Relaxed structures: V6RhGa

In V6RhGa, one Rh atom in 4 was replaced by Fe, Ag or Au. All runs used one cell of 32 atoms, in which the atoms and the lattice relaxed.

V6RhGa (Pm-3), relaxed in r2SCAN+rVV10:
{"group": "Pm-3", "cell": {"a": 4.734}, "sites": [["Ga", "1b", 0.5, 0.5, 0.5], ["Rh", "1a", 0, 0, 0], ["V", "6g", 0, 0.2472, 0.5]]}

V6RhGa (Pm-3), relaxed in HSE06:
{"group": "Pm-3", "cell": {"a": 4.723}, "sites": [["Ga", "1b", 0.5, 0.5, 0.5], ["Rh", "1a", 0, 0, 0], ["V", "6g", 0, 0.2467, 0.5]]}

V6RhGa (Pm-3), relaxed in HSEsol:
{"group": "Pm-3", "cell": {"a": 4.685}, "sites": [["Ga", "1b", 0.5, 0.5, 0.5], ["Rh", "1a", 0, 0, 0], ["V", "6g", 0, 0.2468, 0.5]]}

Fe substituting for Rh in V6RhGa (Pm-3), 1 in 4, relaxed in r2SCAN:
{"group": "Im-3", "cell": {"a": 9.458}, "sites": [["Fe", "2a", 0, 0, 0], ["Ga", "8c", 0.25, 0.25, 0.25], ["Rh", "6b", 0, 0, 0.5], ["V", "24g", 0, 0.2449, 0.1227], ["V", "24g", 0, 0.2502, 0.3769]]}

Fe substituting for Rh in V6RhGa (Pm-3), 1 in 4, relaxed in PBEsol:
{"group": "Im-3", "cell": {"a": 9.401}, "sites": [["Fe", "2a", 0, 0, 0], ["Ga", "8c", 0.25, 0.25, 0.25], ["Rh", "6b", 0, 0, 0.5], ["V", "24g", 0, 0.2451, 0.1222], ["V", "24g", 0, 0.2503, 0.377]]}

Fe substituting for Rh in V6RhGa (Pm-3), 1 in 4, relaxed in r2SCAN+rVV10:
{"group": "Im-3", "cell": {"a": 9.434}, "sites": [["Fe", "2a", 0, 0, 0], ["Ga", "8c", 0.25, 0.25, 0.25], ["Rh", "6b", 0, 0, 0.5], ["V", "24g", 0, 0.245, 0.1227], ["V", "24g", 0, 0.2503, 0.3768]]}

Fe substituting for Rh in V6RhGa (Pm-3), 1 in 4, relaxed in HSE06:
{"group": "Im-3", "cell": {"a": 9.41}, "sites": [["Fe", "2a", 0, 0, 0], ["Ga", "8c", 0.25, 0.25, 0.25], ["Rh", "6b", 0, 0, 0.5], ["V", "24g", 0, 0.244, 0.1233], ["V", "24g", 0, 0.2499, 0.3776]]}

Fe substituting for Rh in V6RhGa (Pm-3), 1 in 4, relaxed in HSEsol:
{"group": "Im-3", "cell": {"a": 9.334}, "sites": [["Fe", "2a", 0, 0, 0], ["Ga", "8c", 0.25, 0.25, 0.25], ["Rh", "6b", 0, 0, 0.5], ["V", "24g", 0, 0.2442, 0.1232], ["V", "24g", 0, 0.25, 0.3775]]}

Ag substituting for Rh in V6RhGa (Pm-3), 1 in 4, relaxed in r2SCAN:
{"group": "Im-3", "cell": {"a": 9.522}, "sites": [["Ag", "2a", 0, 0, 0], ["Ga", "8c", 0.25, 0.25, 0.25], ["Rh", "6b", 0, 0, 0.5], ["V", "24g", 0, 0.2512, 0.3758], ["V", "24g", 0, 0.2555, 0.1242]]}

Ag substituting for Rh in V6RhGa (Pm-3), 1 in 4, relaxed in PBEsol:
{"group": "Im-3", "cell": {"a": 9.462}, "sites": [["Ag", "2a", 0, 0, 0], ["Ga", "8c", 0.25, 0.25, 0.25], ["Rh", "6b", 0, 0, 0.5], ["V", "24g", 0, 0.2511, 0.3761], ["V", "24g", 0, 0.2555, 0.1241]]}

Ag substituting for Rh in V6RhGa (Pm-3), 1 in 4, relaxed in r2SCAN+rVV10:
{"group": "Im-3", "cell": {"a": 9.496}, "sites": [["Ag", "2a", 0, 0, 0], ["Ga", "8c", 0.25, 0.25, 0.25], ["Rh", "6b", 0, 0, 0.5], ["V", "24g", 0, 0.2512, 0.3758], ["V", "24g", 0, 0.2553, 0.1243]]}

Ag substituting for Rh in V6RhGa (Pm-3), 1 in 4, relaxed in HSE06:
{"group": "Im-3", "cell": {"a": 9.48}, "sites": [["Ag", "2a", 0, 0, 0], ["Ga", "8c", 0.25, 0.25, 0.25], ["Rh", "6b", 0, 0, 0.5], ["V", "24g", 0, 0.2512, 0.376], ["V", "24g", 0, 0.2559, 0.124]]}

Ag substituting for Rh in V6RhGa (Pm-3), 1 in 4, relaxed in HSEsol:
{"group": "Im-3", "cell": {"a": 9.402}, "sites": [["Ag", "2a", 0, 0, 0], ["Ga", "8c", 0.25, 0.25, 0.25], ["Rh", "6b", 0, 0, 0.5], ["V", "24g", 0, 0.2513, 0.3759], ["V", "24g", 0, 0.2557, 0.1239]]}

Au substituting for Rh in V6RhGa (Pm-3), 1 in 4, relaxed in r2SCAN:
{"group": "Im-3", "cell": {"a": 9.521}, "sites": [["Au", "2a", 0, 0, 0], ["Ga", "8c", 0.25, 0.25, 0.25], ["Rh", "6b", 0, 0, 0.5], ["V", "24g", 0, 0.2506, 0.3761], ["V", "24g", 0, 0.2547, 0.1242]]}

Au substituting for Rh in V6RhGa (Pm-3), 1 in 4, relaxed in PBEsol:
{"group": "Im-3", "cell": {"a": 9.462}, "sites": [["Au", "2a", 0, 0, 0], ["Ga", "8c", 0.25, 0.25, 0.25], ["Rh", "6b", 0, 0, 0.5], ["V", "24g", 0, 0.2505, 0.3764], ["V", "24g", 0, 0.2548, 0.1242]]}

Au substituting for Rh in V6RhGa (Pm-3), 1 in 4, relaxed in r2SCAN+rVV10:
{"group": "Im-3", "cell": {"a": 9.496}, "sites": [["Au", "2a", 0, 0, 0], ["Ga", "8c", 0.25, 0.25, 0.25], ["Rh", "6b", 0, 0, 0.5], ["V", "24g", 0, 0.2506, 0.3761], ["V", "24g", 0, 0.2546, 0.1242]]}

Au substituting for Rh in V6RhGa (Pm-3), 1 in 4, relaxed in HSE06:
{"group": "Im-3", "cell": {"a": 9.478}, "sites": [["Au", "2a", 0, 0, 0], ["Ga", "8c", 0.25, 0.25, 0.25], ["Rh", "6b", 0, 0, 0.5], ["V", "24g", 0, 0.2506, 0.3765], ["V", "24g", 0, 0.2546, 0.124]]}

Au substituting for Rh in V6RhGa (Pm-3), 1 in 4, relaxed in HSEsol:
{"group": "Im-3", "cell": {"a": 9.4}, "sites": [["Au", "2a", 0, 0, 0], ["Ga", "8c", 0.25, 0.25, 0.25], ["Rh", "6b", 0, 0, 0.5], ["V", "24g", 0, 0.2505, 0.3764], ["V", "24g", 0, 0.2545, 0.124]]}
